Relaxed structures: CuMnRhSe4

In CuMnRhSe4, one Se atom in 16 (next to 1 Cu, 2 Mn and 1 Rh) was replaced by As or Sb. All runs used one cell of 28 atoms, in which the atoms and the lattice relaxed.

CuMnRhSe4 (Imma), spin-polarized, not the ground state, relaxed in r2SCAN:
{"group": "Imma", "cell": {"a": 7.267, "b": 7.407, "c": 10.297}, "sites": [["Cu", "4e", 0, 0.25, 0.6261], ["Mn", "4c", 0.25, 0.25, 0.25], ["Rh", "4a", 0, 0, 0], ["Se", "8h", 0, 0.0151, 0.2425], ["Se", "8i", 0.2302, 0.25, 0.0068]]}

CuMnRhSe4 (Imma), spin-polarized, not the ground state, relaxed in PBEsol:
{"group": "Imma", "cell": {"a": 7.042, "b": 7.367, "c": 10.164}, "sites": [["Cu", "4e", 0, 0.25, 0.6291], ["Mn", "4c", 0.25, 0.25, 0.25], ["Rh", "4a", 0, 0, 0], ["Se", "8h", 0, 0.0183, 0.2431], ["Se", "8i", 0.2327, 0.25, 0.0102]]}

As substituting for Se (next to 1 Cu, 2 Mn and 1 Rh) in CuMnRhSe4 (Imma), 1 in 16, spin-polarized, not the ground state, relaxed in r2SCAN:
28
Lattice="-7.2269 0 0 0 -7.4027 0.0077 0 -0.0105 10.3105" pbc="T T T"
Rh 0 -0.005 0.017
Rh 0 -3.707 0.052
Se -5.558 -1.858 0.092
Se -1.669 -1.858 0.092
Cu -3.613 -5.547 1.312
As 0 -3.608 2.484
Se 0 -0.126 2.506
Mn -5.43 -1.855 2.575
Mn -1.797 -1.855 2.575
Se -3.613 -3.591 2.664
Se -3.613 -0.082 2.652
Cu 0 -5.528 3.85
Se -5.288 -1.865 5.066
Se -1.939 -1.865 5.066
Rh -3.613 -0.006 5.13
Se -5.282 -5.563 5.231
Se -1.945 -5.563 5.231
Rh -3.613 -3.714 5.156
Cu 0 -1.855 6.456
Se -3.613 -7.297 7.652
Mn -5.428 -5.552 7.742
Mn -1.799 -5.552 7.742
Se -3.613 -3.816 7.654
Se 0 -7.304 7.834
Se 0 -3.82 7.785
Cu -3.613 -1.855 9.004
Se -5.563 -5.562 10.257
Se -1.664 -5.562 10.257

As substituting for Se (next to 1 Cu, 2 Mn and 1 Rh) in CuMnRhSe4 (Imma), 1 in 16, spin-polarized, not the ground state, relaxed in PBEsol:
28
Lattice="-6.9944 0 0 0 -7.3793 0.0141 0 -0.0196 10.1718" pbc="T T T"
Rh 0 -3.693 0.039
Rh 0 -0.005 0.02
Se -5.361 -1.852 0.107
Se -1.634 -1.852 0.107
Cu -3.497 -5.533 1.342
As 0 -3.591 2.473
Mn -5.268 -1.851 2.53
Mn -1.726 -1.851 2.53
Se 0 -0.133 2.484
Se -3.497 -3.567 2.633
Se -3.497 -0.113 2.603
Cu 0 -5.522 3.78
Se -5.133 -1.874 4.965
Se -1.861 -1.874 4.965
Rh -3.497 -3.717 5.101
Rh -3.497 -0.021 5.056
Se -5.128 -5.561 5.208
Se -1.867 -5.561 5.208
Cu 0 -1.842 6.4
Se -3.497 -7.247 7.554
Se -3.497 -3.831 7.572
Se 0 -7.257 7.731
Mn -5.257 -5.532 7.65
Mn -1.737 -5.532 7.65
Se 0 -3.827 7.673
Cu -3.497 -1.841 8.842
Se -5.367 -5.553 10.096
Se -1.628 -5.553 10.096

Sb substituting for Se (next to 1 Cu, 2 Mn and 1 Rh) in CuMnRhSe4 (Imma), 1 in 16, spin-polarized, not the ground state, relaxed in r2SCAN:
28
Lattice="-7.2666 0 0 0 -7.4336 0.0144 0 -0.0197 10.36" pbc="T T T"
Rh 0 -0.015 0.01
Se -5.595 -1.876 0.089
Se -1.671 -1.876 0.089
Cu -3.633 -5.51 1.281
Sb 0 -3.703 2.549
Se 0 -0.166 2.506
Mn -5.376 -1.781 2.591
Mn -1.891 -1.781 2.591
Se -3.633 -7.418 2.681
Se -3.633 -3.584 2.689
Cu 0 -5.747 4.006
Se -5.306 -1.876 5.091
Se -1.961 -1.876 5.091
Rh -3.633 -3.731 5.188
Rh -3.633 -0.013 5.166
Se -5.29 -5.605 5.291
Se -1.977 -5.605 5.291
Cu 0 -1.85 6.471
Se -3.633 -7.338 7.696
Se -3.633 -3.835 7.694
Mn -5.458 -5.58 7.79
Mn -1.809 -5.58 7.79
Se 0 -3.847 7.761
Se 0 -7.339 7.881
Cu -3.633 -1.866 9.049
Se -5.599 -5.6 10.291
Se -1.667 -5.6 10.291
Rh 0 -3.75 10.329

Sb substituting for Se (next to 1 Cu, 2 Mn and 1 Rh) in CuMnRhSe4 (Imma), 1 in 16, spin-polarized, not the ground state, relaxed in PBEsol:
28
Lattice="-7.0229 0 0 0 -7.4125 0.0207 0 -0.0288 10.2135" pbc="T T T"
Rh 0 -0.043 0.037
Se -5.395 -1.907 0.12
Se -1.628 -1.907 0.12
Cu -3.511 -5.472 1.311
Sb 0 -3.665 2.492
Se 0 -0.166 2.503
Se -3.511 -7.415 2.615
Mn -5.19 -1.755 2.561
Mn -1.832 -1.755 2.561
Se -3.511 -3.554 2.672
Cu 0 -5.701 3.915
Se -5.146 -1.897 4.99
Se -1.877 -1.897 4.99
Rh -3.511 -3.746 5.142
Rh -3.511 -0.04 5.065
Se -5.126 -5.613 5.264
Se -1.897 -5.613 5.264
Cu 0 -1.809 6.409
Se -3.511 -7.277 7.574
Se -3.511 -3.844 7.625
Se 0 -3.847 7.603
Mn -5.288 -5.544 7.695
Mn -1.735 -5.544 7.695
Se 0 -7.285 7.794
Cu -3.511 -1.83 8.891
Se -5.391 -5.63 10.123
Se -1.632 -5.63 10.123
Rh 0 -3.792 10.126
